Relaxed point defects in SrPbTi2O6 (I4mm)

Each is one defect in a periodic cell, named by the atoms that it adds and removes. Nearby atoms may have rearranged, and its site needn't be the most stable one. Unless it was free, the lattice is the bulk crystal's, which may come from another functional.

O in place of one Sr atom (O37Pb6Sr5Ti12, charge -2), loosely relaxed in r2SCAN:
60
Lattice="2.7583 -8.275 -4.0444 8.275 -2.7583 4.0444 -2.7583 -8.275 4.0444" pbc="T T T"
O 4.243 -9.76 -2.159
Ti 2.75 -5.574 -2.053
Ti 2.779 -11 -2.04
O 9.255 -10.517 -0.525
O 2.841 -11.097 -0.184
O 5.476 -8.261 -0.208
O 2.823 -5.522 -0.206
O 8.129 -11.332 -0.069
Sr 0.016 -11.055 0
Sr 5.51 -11.013 -0.015
Sr 0.051 -5.528 0.002
Pb 2.753 -13.776 0.11
Pb 2.775 -8.254 0.146
Pb 2.745 -2.75 0.108
O 6.919 -15.154 1.735
O 1.396 -9.655 1.743
O 6.907 -9.655 1.739
O 6.908 -6.884 1.742
O 4.143 -15.177 1.822
O 1.438 -15.128 1.836
O 1.383 -12.423 1.773
O 6.878 -12.408 1.842
O 1.412 -6.943 1.794
O 4.122 -6.923 1.838
O 1.372 -4.167 1.758
O 4.115 -4.126 1.782
O 4.096 -12.453 1.865
O 4.135 -9.649 1.859
Ti 2.734 -16.54 1.983
Ti 5.556 -13.79 1.997
O 9.604 -12.488 1.988
Ti 2.754 -11.029 2.003
O 9.573 -9.59 2
Ti 5.594 -8.273 1.983
Ti 2.797 -5.482 1.997
Ti 8.326 -11.059 2.076
Ti -0.029 -8.279 2.07
O 8.183 -16.481 3.836
O 5.601 -13.837 3.824
O 2.666 -11.03 3.846
O 5.696 -8.208 3.796
O 2.714 -5.48 3.839
O 8.208 -11.036 3.886
O 0.15 -8.344 3.884
O 8.204 -5.598 3.861
Sr 2.764 -13.807 4.001
Sr 2.773 -8.214 3.966
Pb 5.578 -16.482 4.125
Pb 5.559 -11.05 4.133
Pb 5.615 -5.599 4.151
O 4.199 -9.572 5.464
O 4.131 -12.455 5.673
O 6.883 -15.178 5.891
O 6.923 -12.439 5.852
O 6.934 -9.647 5.863
O 6.89 -6.892 5.907
Ti 2.849 -10.992 5.963
O 1.456 -9.677 5.974
Ti 5.526 -13.75 6.083
Ti 5.541 -8.323 6.063

O in place of one Sr atom (O37Pb6Sr5Ti12, charge -4), loosely relaxed in r2SCAN:
60
Lattice="2.7583 -8.275 -4.0444 8.275 -2.7583 4.0444 -2.7583 -8.275 4.0444" pbc="T T T"
Ti 2.76 -10.996 -2.063
O 4.111 -9.697 -2.121
O 2.724 -11.106 -0.173
O 5.522 -8.305 -0.186
O 2.698 -5.553 -0.177
O 8.21 -11.107 -0.145
Sr 5.523 -11.005 -0.053
Sr 0.083 -5.464 -0.118
Sr 5.485 -5.538 -0.023
Pb 2.805 -13.743 0.084
Pb 2.593 -8.27 0.142
O 3.981 -6.998 1.75
O 6.94 -15.111 1.835
O 6.785 -12.364 1.831
O 4.181 -9.752 1.797
O 1.435 -9.623 1.816
O 6.805 -6.854 1.822
O 4.159 -4.229 1.813
O 1.413 -4.115 1.85
O 4.197 -15.27 1.86
O 1.495 -15.058 1.95
Ti 0.007 -13.852 1.946
O 9.51 -12.639 1.876
O 4.048 -12.515 1.931
O 1.297 -12.365 1.898
O 9.633 -9.672 1.881
O 6.914 -9.638 1.892
O 1.205 -6.87 1.864
O 9.512 -6.934 1.925
O 4.077 -1.539 1.949
Ti 2.714 -16.555 1.978
Ti 5.55 -13.85 2.008
Ti 8.304 -11.06 1.964
Ti 2.695 -11.001 1.991
Ti 5.519 -8.274 1.961
Ti 2.755 -5.494 1.968
Ti -0.315 -8.078 2.144
Ti 8.259 -5.469 2.079
Ti 5.578 -2.776 2.093
O -1.523 -7.044 3.222
O 8.376 -11.195 3.776
O 5.345 -8.165 3.77
O 2.744 -5.553 3.846
O 5.555 -13.858 3.874
Pb 5.416 -11.133 3.905
O 2.69 -10.975 3.867
O 8.19 -5.607 3.907
O 8.072 -16.297 4.008
Sr 8.264 -13.775 4.048
O 0.244 -8.505 3.998
Sr 2.773 -8.287 4.04
Pb 5.672 -16.508 4.086
Pb 0.079 -10.894 4.107
Pb 5.514 -5.686 4.195
O 6.828 -9.724 5.028
O 4.121 -12.426 5.756
O 6.914 -12.444 5.885
O 4.094 -9.622 5.9
O 6.948 -7.105 5.915
Ti 5.726 -8.587 6.176

O in place of one Sr atom (O37Pb6Sr5Ti12, charge -1, atomic moments summing to 0.9 μB), loosely relaxed in r2SCAN:
60
Lattice="2.7583 -8.275 -4.0444 8.275 -2.7583 4.0444 -2.7583 -8.275 4.0444" pbc="T T T"
O 4.236 -9.753 -2.16
Ti 2.779 -10.99 -2.033
Ti 2.761 -5.589 -2.04
O 9.188 -10.482 -0.513
O 2.842 -11.094 -0.174
O 5.482 -8.26 -0.211
O 2.826 -5.53 -0.201
O 8.157 -11.323 -0.081
Sr 0.012 -11.066 -0.004
Sr 5.489 -11.015 -0.015
Sr 0.057 -5.522 0.015
Pb 2.755 -13.783 0.11
Pb 2.769 -8.251 0.137
Pb 2.716 -2.752 0.086
Pb 8.338 -8.141 0.176
O 6.936 -15.14 1.693
O 6.947 -9.644 1.688
O 6.917 -6.878 1.708
O 4.161 -15.197 1.815
O 1.449 -15.121 1.834
O 1.373 -12.417 1.768
O 6.875 -12.396 1.849
O 1.411 -9.649 1.751
O 1.412 -6.935 1.809
O 4.133 -6.931 1.85
O 1.383 -4.156 1.767
O 4.131 -4.133 1.765
O 4.091 -12.472 1.873
O 4.162 -9.67 1.866
Ti 2.739 -16.541 1.985
Ti 5.56 -13.793 1.985
O 9.602 -12.48 1.997
Ti 2.746 -11.036 1.986
O 9.589 -9.608 2.01
Ti 5.567 -8.278 1.966
Ti 2.797 -5.475 1.993
Ti 8.323 -11.066 2.114
Ti -0.022 -8.275 2.078
O 8.146 -16.484 3.833
O 5.605 -13.877 3.824
O 2.667 -11.039 3.844
O 5.72 -8.202 3.777
O 2.723 -5.465 3.836
O 8.211 -11.026 3.91
O 0.147 -8.349 3.888
Sr 2.765 -8.203 3.95
O 8.204 -5.597 3.871
Sr 2.767 -13.808 3.992
Pb 5.565 -11.044 4.132
Pb 5.621 -5.657 4.177
O 4.187 -9.567 5.449
O 4.151 -12.42 5.709
O 6.86 -15.203 5.898
O 6.935 -12.454 5.855
Ti 2.807 -10.986 5.869
O 6.922 -9.654 5.874
O 6.887 -6.891 5.905
O 1.438 -9.704 5.965
Ti 5.533 -13.727 6.102
Ti 5.532 -8.335 6.064

O in place of one Sr atom (O37Pb6Sr5Ti12, charge -3, atomic moments summing to 0.9 μB), loosely relaxed in r2SCAN:
60
Lattice="2.7583 -8.275 -4.0444 8.275 -2.7583 4.0444 -2.7583 -8.275 4.0444" pbc="T T T"
Ti 2.769 -10.987 -2.067
O 4.107 -9.69 -2.131
O 2.756 -11.12 -0.173
O 5.484 -8.27 -0.193
O 2.735 -5.592 -0.187
O 8.206 -11.118 -0.14
Sr 0.076 -5.478 -0.09
Sr 5.526 -11.005 -0.033
Sr 5.49 -5.536 -0.029
Pb 2.82 -13.728 0.06
Pb 2.642 -8.252 0.116
O 4.203 -15.283 1.844
O 6.951 -15.111 1.809
O 4.181 -9.752 1.815
O 1.429 -9.608 1.783
O 3.978 -7.016 1.811
O 6.789 -6.84 1.818
O 4.171 -4.238 1.809
O 1.411 -4.123 1.819
O 1.493 -15.061 1.856
O 9.499 -12.63 1.911
O 4.021 -12.533 1.936
O 1.275 -12.356 1.879
O 6.78 -12.361 1.852
O 9.642 -9.686 1.872
O 6.925 -9.615 1.859
O 9.498 -6.971 1.934
O 1.232 -6.871 1.873
Ti 2.73 -16.551 1.99
Ti 0.01 -13.845 1.958
Ti 5.548 -13.839 2.012
Ti 2.703 -11.008 1.989
Ti 8.313 -11.049 1.982
Ti 5.522 -8.273 1.998
Ti 2.76 -5.497 1.986
O 4.054 -1.542 1.954
Ti -0.178 -8.199 2.13
Ti 8.265 -5.484 2.082
Ti 5.572 -2.766 2.1
O -1.581 -7.102 3.069
O 8.349 -11.136 3.805
O 5.403 -8.195 3.812
O 5.547 -13.861 3.87
O 2.682 -10.978 3.856
O 8.172 -5.601 3.906
O 2.721 -5.516 3.856
O 8.068 -16.301 3.967
Sr 8.267 -13.771 4.03
Pb 5.406 -11.145 3.977
O 0.248 -8.509 3.951
Sr 2.784 -8.283 4.03
Pb 5.618 -16.522 4.134
Pb 0.069 -10.946 4.134
Pb 5.544 -5.626 4.181
O 6.83 -9.728 5.175
O 4.14 -12.407 5.749
O 6.942 -12.488 5.868
O 4.059 -9.599 5.88
O 6.941 -7.082 5.931
Ti 5.615 -8.45 6.173

O in place of one Ti atom (O37Pb6Sr6Ti11, charge +2), loosely relaxed in r2SCAN:
60
Lattice="2.7583 -8.275 -4.0444 8.275 -2.7583 4.0444 -2.7583 -8.275 4.0444" pbc="T T T"
O 4.02 -9.515 -2.19
Ti 2.834 -10.989 -2.096
O 3.143 -5.932 -1.768
O 3.147 -6.121 -0.45
O 8.268 -11.276 -0.27
O 2.934 -11.098 -0.211
O 5.361 -8.138 -0.227
Sr 0.06 -11.048 0.034
Sr 5.625 -10.969 -0.014
Pb 2.747 -13.623 0.103
Pb 2.884 -8.472 0.125
Pb 8.702 -8.18 0.621
O 6.854 -15.145 1.517
O 7.057 -9.427 1.542
O 9.583 -9.878 1.636
O 4.112 -4.229 1.613
O 1.411 -4.07 1.583
O 4.074 -15.181 1.733
O 1.351 -14.965 1.658
O 4.238 -9.672 1.723
O 1.498 -9.463 1.701
O 1.378 -12.127 1.823
O 1.287 -6.763 1.849
O 6.776 -12.399 1.926
O 3.972 -6.978 1.944
O 6.78 -6.777 1.888
Ti 2.861 -16.647 1.987
Ti 5.534 -13.883 2
O 4.079 -12.522 2.046
Ti 2.833 -11.064 2.046
Ti -0.009 -8.182 2.016
Ti 5.511 -8.182 1.981
O 4.04 -1.462 1.967
O 9.523 -12.534 2.054
Ti 8.273 -11.14 2.068
Ti 2.727 -5.465 2.096
Ti 8.269 -5.423 2.108
O 9.413 -6.941 2.237
O 7.902 -16.361 3.722
Pb 0.082 -11.164 3.84
O 5.581 -8.4 3.818
O 5.629 -14.276 3.866
O 2.683 -10.857 3.862
O 8.134 -10.89 3.877
O -0.01 -8.316 3.866
O 2.607 -5.303 3.871
O 8.084 -5.265 3.924
Sr 2.889 -13.821 4.009
Sr 2.713 -8.287 3.96
Pb 5.529 -10.953 4.119
Sr 8.231 -8.277 4.082
Pb 5.559 -5.464 4.081
O 4.177 -12.365 5.667
O 6.937 -12.465 5.847
O 4.065 -9.66 5.835
Ti 5.451 -8.22 5.945
O 6.879 -6.941 5.895
Ti 2.782 -11.046 6
O 6.758 -9.709 5.979
Sr 5.509 -10.922 8.009

O in place of one Ti atom (O37Pb6Sr6Ti11, charge -2), loosely relaxed in r2SCAN:
60
Lattice="2.7583 -8.275 -4.0444 8.275 -2.7583 4.0444 -2.7583 -8.275 4.0444" pbc="T T T"
O 4.063 -9.691 -2.053
Ti 2.747 -11.086 -2.02
O 2.757 -5.307 -0.269
O 2.667 -11.271 -0.189
O 8.29 -11.172 -0.184
Sr 5.548 -11.021 -0.092
O 5.479 -8.147 -0.142
Sr 0.016 -16.463 0.032
Pb 2.779 -8.204 -0.023
Pb 2.65 -13.906 0.082
Pb 2.709 -2.689 0.085
O 1.562 -15.387 1.536
O 1.462 -9.605 1.618
O 6.972 -15.05 1.743
O 4.179 -9.762 1.669
O 1.329 -6.832 1.656
O 1.431 -4.104 1.738
O 4.245 -15.293 1.794
O 6.656 -12.322 1.792
O 9.57 -9.856 1.791
O 6.919 -9.566 1.778
O 3.965 -7.013 1.833
O 4.191 -4.229 1.822
O 3.83 -12.612 1.922
Ti 0.055 -8.281 1.927
O 9.344 -6.908 1.875
O 4.036 -1.545 1.904
Ti 5.514 -13.826 2.005
O 9.45 -12.626 1.971
Ti 8.26 -11.089 1.992
Ti 2.824 -10.99 2.009
Ti 5.559 -8.263 1.952
O 6.721 -6.781 1.984
Ti 2.774 -5.498 2.037
Ti 2.824 -16.545 2.059
O 1.014 -12.049 2.107
O 0.836 -13.454 2.59
O 8.31 -16.401 3.703
O 0.19 -8.385 3.749
O 5.501 -13.814 3.842
O 8.135 -11.02 3.845
O 2.756 -10.866 3.842
O 5.412 -8.406 3.807
Sr 8.411 -8.282 3.84
O 2.64 -5.487 3.841
O 8.214 -5.302 3.894
Sr 2.798 -8.264 4.038
Sr 8.229 -13.863 4.069
Sr 2.854 -13.789 4.094
Pb 5.567 -11.037 4.089
Pb 5.589 -5.529 4.084
Pb 5.874 -16.594 4.27
O 6.984 -7.021 5.623
O 4.161 -12.314 5.744
O 6.95 -12.457 5.847
O 6.808 -9.775 5.929
O 4.069 -9.593 5.935
Ti 5.569 -8.281 5.954
Ti 5.532 -13.733 6.083
Ti 2.78 -11.012 6.061

O in place of one Ti atom (O37Pb6Sr6Ti11, charge -4), loosely relaxed in r2SCAN:
60
Lattice="2.7583 -8.275 -4.0444 8.275 -2.7583 4.0444 -2.7583 -8.275 4.0444" pbc="T T T"
Ti 2.778 -11.116 -2.077
O 4.331 -9.845 -2.15
Pb 2.643 -8.298 -0.261
O 8.178 -11.082 -0.226
O 2.595 -10.956 -0.19
O 5.583 -8.268 -0.176
O 0.141 -2.823 -0.157
Sr 5.505 -11.064 -0.144
O 3.202 -5.924 -0.032
O 2.114 -5.004 0.025
Pb 2.431 -13.836 0.218
O 1.408 -15.433 1.724
O 9.802 -12.298 1.748
O 4.32 -12.244 1.712
O 4.003 -9.467 1.715
O 4.003 -3.986 1.725
O 6.797 -15.316 1.778
O 4.049 -15.045 1.789
O 7.064 -12.638 1.83
O 1.547 -7.036 1.817
O 6.737 -4.27 1.818
Ti 5.485 -13.779 1.898
Ti 8.243 -11.054 1.928
Ti 2.736 -11.03 1.915
O 6.727 -9.853 1.875
O 1.242 -9.759 1.855
O 9.4 -9.631 1.85
Ti 5.456 -8.279 1.876
O 7.064 -7.059 1.878
Ti 2.714 -5.51 1.875
Ti 2.785 -16.579 1.996
O 1.641 -12.476 1.966
Ti -0.021 -8.24 1.954
O 4.361 -6.765 1.958
O 1.235 -4.218 2.194
O 8.323 -16.552 3.69
O 5.443 -13.708 3.772
O 8.3 -11.137 3.848
O 2.921 -10.958 3.815
O 5.46 -8.376 3.822
Sr 8.092 -8.356 3.842
O 0.015 -8.27 3.799
O 2.908 -5.531 3.835
Sr 2.846 -13.779 3.936
Sr 8.277 -13.814 3.92
Pb 0.058 -10.985 3.862
Sr 2.736 -8.219 3.897
Sr 8.253 -19.222 4.033
Pb 5.463 -11.041 3.997
Pb 5.416 -5.514 3.954
Pb 5.873 -16.449 4.263
O 6.917 -14.878 5.656
O 1.558 -9.552 5.739
O 7.052 -9.53 5.77
O 6.786 -6.782 5.78
O 6.708 -12.199 5.939
O 4.322 -9.851 5.928
Ti 5.494 -8.278 5.905
Ti 2.75 -11.008 5.992
Ti 5.535 -13.774 6.058

O in place of one Ti atom (O37Pb6Sr6Ti11, charge +1, atomic moments summing to 0.9 μB), loosely relaxed in r2SCAN:
60
Lattice="2.7583 -8.275 -4.0444 8.275 -2.7583 4.0444 -2.7583 -8.275 4.0444" pbc="T T T"
O 4.036 -9.522 -2.183
Ti 2.844 -10.999 -2.081
O 3.115 -5.872 -1.754
O 3.143 -5.861 -0.409
O 8.271 -11.273 -0.265
O 2.936 -11.111 -0.226
O 5.422 -8.132 -0.221
Sr 0.049 -11.05 0.03
Sr 5.608 -10.972 -0.009
Pb 2.72 -13.643 0.101
Pb 2.814 -8.402 0.073
Pb 8.675 -8.172 0.629
O 6.857 -15.147 1.504
O 9.576 -9.885 1.63
O 7.052 -9.449 1.551
O 1.414 -4.08 1.577
O 4.088 -15.19 1.712
O 4.255 -9.679 1.735
O 4.115 -4.216 1.654
O 1.345 -14.951 1.754
O 1.406 -12.127 1.764
O 1.471 -9.472 1.788
O 1.291 -6.771 1.835
O 6.779 -12.406 1.914
O 6.781 -6.778 1.901
Ti 2.861 -16.644 2.008
Ti 5.526 -13.887 1.978
O 4.088 -12.527 2.042
O 9.523 -12.546 2.033
Ti 2.829 -11.057 2.03
Ti 8.268 -11.144 2.048
Ti 0.015 -8.229 2.033
Ti 5.488 -8.198 1.962
O 3.994 -6.963 1.97
O 4.045 -1.467 1.956
Ti 2.729 -5.473 2.091
Ti 8.257 -5.435 2.111
O 9.422 -6.937 2.224
O 7.888 -16.372 3.714
O 5.627 -14.284 3.85
Pb 0.106 -11.205 3.822
O 5.585 -8.413 3.814
O 2.688 -10.894 3.863
O 8.157 -10.909 3.869
O -0.029 -8.297 3.876
O 2.608 -5.306 3.864
O 8.098 -5.266 3.922
Sr 8.297 -19.2 3.988
Sr 2.893 -13.818 4.007
Sr 2.715 -8.306 3.959
Pb 5.53 -10.965 4.114
Sr 8.231 -8.285 4.072
Pb 5.559 -5.484 4.067
O 4.177 -12.368 5.679
O 6.924 -12.47 5.836
O 4.054 -9.655 5.833
Ti 5.456 -8.238 5.928
O 6.878 -6.946 5.888
Ti 2.78 -11.054 6.007
O 6.75 -9.713 5.97

O in place of one Ti atom (O37Pb6Sr6Ti11, charge -1, atomic moments summing to 0.9 μB), loosely relaxed in r2SCAN:
60
Lattice="2.7583 -8.275 -4.0444 8.275 -2.7583 4.0444 -2.7583 -8.275 4.0444" pbc="T T T"
O 4.082 -9.709 -2.076
Ti 2.75 -11.094 -2.021
O 2.753 -5.291 -0.448
O 2.656 -11.268 -0.188
O 8.254 -11.17 -0.194
Sr 5.562 -11.017 -0.08
O 5.494 -8.176 -0.13
Sr 0.04 -16.462 0.045
Pb 2.773 -8.232 -0.038
Pb 2.646 -13.912 0.081
Pb 2.71 -2.613 0.155
O 1.545 -15.358 1.601
O 1.457 -9.618 1.632
O 1.343 -6.837 1.625
O 4.185 -9.777 1.682
O 1.422 -4.132 1.727
O 4.236 -15.293 1.798
O 6.963 -15.054 1.765
O 6.662 -12.331 1.808
O 9.585 -9.844 1.788
O 6.909 -9.58 1.801
O 3.963 -7.011 1.784
O 4.166 -4.251 1.765
O 3.803 -12.632 1.906
O 9.462 -12.614 1.945
Ti 0.063 -8.277 1.915
O 9.348 -6.931 1.884
O 4.025 -1.547 1.877
Ti 5.517 -13.817 2.017
Ti 8.265 -11.07 1.987
Ti 2.843 -10.974 1.989
Ti 5.57 -8.25 1.965
O 6.742 -6.79 2.001
Ti 2.826 -16.524 2.076
O 0.918 -12.091 2.083
Ti 2.772 -5.509 2.076
O 0.937 -13.347 2.656
O 8.306 -16.408 3.715
O 8.146 -11.036 3.844
O 2.738 -10.901 3.821
O 0.155 -8.381 3.751
O 5.396 -8.388 3.814
O 5.5 -13.811 3.855
Sr 8.329 -8.278 3.864
O 2.663 -5.502 3.859
O 8.228 -5.317 3.908
Sr 8.22 -13.819 4.004
Sr 2.791 -8.282 4.046
Sr 2.944 -13.802 4.143
Pb 5.575 -11.027 4.082
Pb 5.594 -5.53 4.087
Pb 5.857 -16.584 4.264
O 6.963 -7.008 5.639
O 6.955 -12.453 5.832
O 4.171 -12.321 5.783
O 6.81 -9.769 5.901
O 4.06 -9.606 5.93
Ti 5.554 -8.282 5.961
Ti 5.571 -13.729 6.104
Ti 2.788 -11.028 6.052

O in place of one Ti atom (O37Pb6Sr6Ti11, charge -3, atomic moments summing to 0.9 μB), loosely relaxed in r2SCAN:
60
Lattice="2.7583 -8.275 -4.0444 8.275 -2.7583 4.0444 -2.7583 -8.275 4.0444" pbc="T T T"
O 4.35 -9.868 -2.174
Ti 2.778 -11.114 -2.086
Pb 2.654 -8.321 -0.324
O 8.186 -11.087 -0.218
O 2.63 -10.907 -0.184
O 5.558 -8.286 -0.177
Sr 5.5 -11.058 -0.128
O 3.175 -5.899 -0.081
O 0.131 -2.828 -0.15
O 2.164 -4.984 -0.027
Pb 2.398 -13.853 0.24
O 1.394 -15.461 1.729
O 4.318 -12.243 1.719
O 3.98 -9.446 1.73
O 3.982 -3.988 1.726
O 6.79 -15.307 1.764
O 4.041 -15.047 1.793
O 7.072 -12.638 1.832
O 9.82 -12.28 1.765
O 1.551 -7.031 1.782
O 6.738 -4.269 1.827
Ti 5.494 -13.771 1.911
O 1.65 -12.485 1.941
Ti 2.746 -11.028 1.925
Ti 8.239 -11.035 1.933
O 6.715 -9.857 1.878
O 1.226 -9.787 1.899
O 9.407 -9.615 1.881
Ti 5.458 -8.263 1.882
Ti -0.015 -8.228 1.933
O 7.041 -7.046 1.868
Ti 2.722 -5.499 1.93
Ti 2.805 -16.575 2.002
O 4.35 -6.756 1.951
O 1.21 -4.247 2.165
O 8.301 -16.568 3.685
O 5.449 -13.697 3.777
O 2.908 -10.983 3.826
O 5.474 -8.353 3.824
O 0.015 -8.315 3.797
Sr 8.079 -8.336 3.849
O 2.893 -5.533 3.828
Sr 2.859 -13.78 3.948
O 8.321 -11.146 3.86
Pb 0.089 -10.905 3.911
Sr 2.746 -8.226 3.883
Sr 8.267 -19.235 4.013
Sr 8.293 -13.821 3.951
Pb 5.459 -11.049 3.995
Pb 5.439 -5.516 3.969
Pb 5.883 -16.459 4.26
O 6.914 -14.902 5.654
O 1.536 -9.578 5.717
O 7.041 -9.542 5.771
O 6.771 -6.762 5.804
O 6.71 -12.206 5.927
O 4.304 -9.844 5.901
Ti 5.48 -8.27 5.901
Ti 2.766 -11.026 5.997
Ti 5.553 -13.782 6.057

O in place of one Pb atom (O37Pb5Sr6Ti12, charge -2), loosely relaxed in r2SCAN:
60
Lattice="2.7583 -8.275 -4.0444 8.275 -2.7583 4.0444 -2.7583 -8.275 4.0444" pbc="T T T"
Sr 2.774 -8.274 -4.033
O 4.126 -9.631 -2.253
Ti 2.783 -11.01 -1.998
Ti 5.482 -8.269 -1.998
Ti 2.786 -5.531 -1.993
O 2.788 -11.126 -0.179
O 8.304 -11.072 -0.232
O 5.556 -8.26 -0.183
O 2.774 -5.509 -0.174
Sr 5.572 -11.055 -0.073
Pb 2.755 -13.777 0.094
Pb 8.264 -8.266 0.132
Pb 2.766 -2.756 0.104
O 6.96 -15.102 1.744
O 2.319 -9.144 1.688
O 4.174 -15.203 1.797
O 1.453 -15.136 1.763
O 1.411 -12.471 1.821
O 9.593 -12.49 1.823
O 6.882 -12.358 1.825
O 1.055 -9.863 1.777
O 9.745 -9.691 1.76
O 7.1 -9.542 1.785
O 6.894 -6.862 1.776
O 4.157 -4.149 1.775
O 1.432 -4.036 1.755
O 4.093 -12.493 1.855
Ti 2.799 -10.991 1.928
O 4.525 -9.9 1.872
O 4.096 -6.956 1.911
O 1.234 -6.733 1.865
Ti 5.512 -13.762 1.979
Ti 5.48 -8.293 1.966
Ti -0.06 -8.167 1.952
Ti 2.746 -5.591 1.952
Ti 8.345 -11.001 2.064
O 8.269 -16.503 3.81
O 5.557 -13.826 3.82
O 2.745 -10.96 3.788
O 0.025 -8.279 3.796
O 5.572 -8.31 3.836
O 2.735 -5.464 3.823
O 8.227 -5.472 3.821
Sr 8.239 -13.814 3.938
O 8.231 -10.971 3.873
Sr 2.732 -13.793 4.016
Pb 5.481 -10.992 4.028
Sr 8.282 -8.227 3.98
Sr 2.743 -8.245 4.079
Pb 5.558 -5.492 4.113
O 4.135 -12.389 5.769
O 6.853 -12.404 5.845
O 4.107 -9.617 5.827
O 6.934 -6.928 5.837
O 6.868 -15.222 5.886
O 1.322 -9.705 5.858
O 6.801 -9.713 5.901
Ti 5.533 -13.76 6.022
Ti 2.762 -11.04 6.023
Ti 5.499 -8.249 6.022

O in place of one Pb atom (O37Pb5Sr6Ti12, charge -3, atomic moments summing to 0.9 μB), loosely relaxed in r2SCAN:
60
Lattice="2.7583 -8.275 -4.0444 8.275 -2.7583 4.0444 -2.7583 -8.275 4.0444" pbc="T T T"
O 4.137 -9.671 -2.225
Ti 2.758 -11.048 -2.02
Ti 5.456 -8.288 -2.01
Ti 2.763 -5.53 -2.028
O 2.716 -11.122 -0.197
O 8.277 -11.075 -0.229
O 5.541 -8.217 -0.184
O 2.783 -5.498 -0.183
Sr 5.506 -11.121 -0.07
Pb 2.791 -13.839 0.011
Sr 11.02 -11.054 0.012
Sr 0.017 -11.015 -0.009
Pb 8.196 -8.325 0.15
Pb 2.722 -2.816 0.117
O 4.095 -12.531 1.747
O 6.919 -9.684 1.737
O 1.395 -15.152 1.761
O 4.106 -15.192 1.763
O 6.887 -15.19 1.768
O 1.393 -12.455 1.802
O 6.877 -12.446 1.786
O 9.619 -12.448 1.8
O 4.299 -9.913 1.806
O 1.365 -9.655 1.834
O 9.628 -9.626 1.786
O 3.376 -7.653 1.789
O 1.114 -6.736 1.835
O 1.354 -4.099 1.76
O 3.993 -3.987 1.808
Ti 2.757 -10.962 1.905
Ti 0.027 -8.278 1.942
Ti 5.316 -8.229 1.898
O 7.09 -7.056 1.85
O 4.756 -6.309 1.852
Ti 2.814 -5.749 1.886
Ti 5.514 -13.811 1.976
Ti 8.282 -11.034 2.021
Ti 5.469 -2.811 1.978
O 8.271 -16.575 3.819
O 5.481 -13.84 3.808
Sr 2.791 -13.707 3.786
O 2.748 -11.054 3.789
O 8.185 -11.039 3.834
O -0.075 -8.276 3.799
O 5.424 -8.288 3.754
O 2.774 -5.601 3.754
O 8.268 -5.478 3.817
Sr 8.211 -8.288 3.984
Pb 5.499 -10.985 4.076
Sr 2.685 -8.336 4.116
Pb 5.518 -5.543 4.14
O 6.965 -15.154 5.838
O 4.076 -12.472 5.801
O 6.852 -12.412 5.783
O 4.108 -9.689 5.817
O 6.767 -9.715 5.787
O 6.871 -6.931 5.814
O 1.336 -9.639 5.858
Ti 5.5 -13.812 6.02
Ti 5.49 -8.308 6.045

Sr in place of one O atom (O35Pb6Sr7Ti12, charge +4), loosely relaxed in r2SCAN:
60
Lattice="2.7583 -8.275 -4.0444 8.275 -2.7583 4.0444 -2.7583 -8.275 4.0444" pbc="T T T"
Ti 2.836 -11.226 -2.228
O 4.16 -9.746 -2.177
O 1.388 -4.306 -1.926
O 2.852 -11.247 -0.276
O 8.233 -11.089 -0.153
Pb 2.922 -9.022 -0.171
O 5.506 -8.295 -0.164
O 0.219 -7.97 -0.155
Sr 2.149 -6.307 -0.12
O 5.534 -13.578 0.046
Pb 8.125 -8.308 0.016
Pb 2.883 -13.814 0.061
Sr 5.628 -10.988 0.133
Ti 0.052 -13.701 1.439
O 1.425 -4.351 1.52
O 4.007 -6.804 1.632
O 9.721 -9.653 1.663
O 6.888 -15.133 1.823
O 1.385 -9.676 1.798
O 4.117 -9.688 1.788
O 4.099 -4.127 1.803
O 4.105 -15.162 1.851
O 9.642 -12.471 1.897
O 6.915 -9.587 1.853
Ti 5.372 -8.185 1.885
O 6.818 -6.878 1.856
Ti 2.756 -16.522 1.989
O 1.289 -15.091 2.003
O 4.104 -12.456 2.016
O 1.339 -12.425 1.956
Ti 8.338 -10.946 2.029
Ti 0.061 -8.183 1.988
Ti 5.514 -2.748 2.034
Ti 5.572 -13.761 2.118
O 6.932 -12.37 2.068
Ti 2.746 -11.082 2.13
O 1.446 -6.884 2.161
Ti 2.864 -5.416 2.344
O 8.352 -16.371 3.732
O 5.32 -8.26 3.811
Sr 7.756 -8.127 3.803
Sr 8.329 -13.683 3.913
O 2.746 -10.969 3.934
O -0.093 -8.312 3.891
O 8.245 -5.462 3.862
O 5.565 -13.912 3.973
Sr 2.903 -13.759 4.032
Pb 0.014 -10.874 4.028
Pb 5.532 -11.043 4.107
Sr 2.688 -8.309 4.051
Pb 5.613 -5.361 4.184
O 6.874 -6.902 5.744
O 6.93 -12.444 5.816
O 6.856 -9.664 5.818
Ti 5.422 -8.274 5.84
O 4.181 -12.371 5.88
O 1.357 -9.645 5.921
Ti 5.579 -13.77 6
O 4.123 -9.636 5.962
Sr 5.523 -11.099 7.996
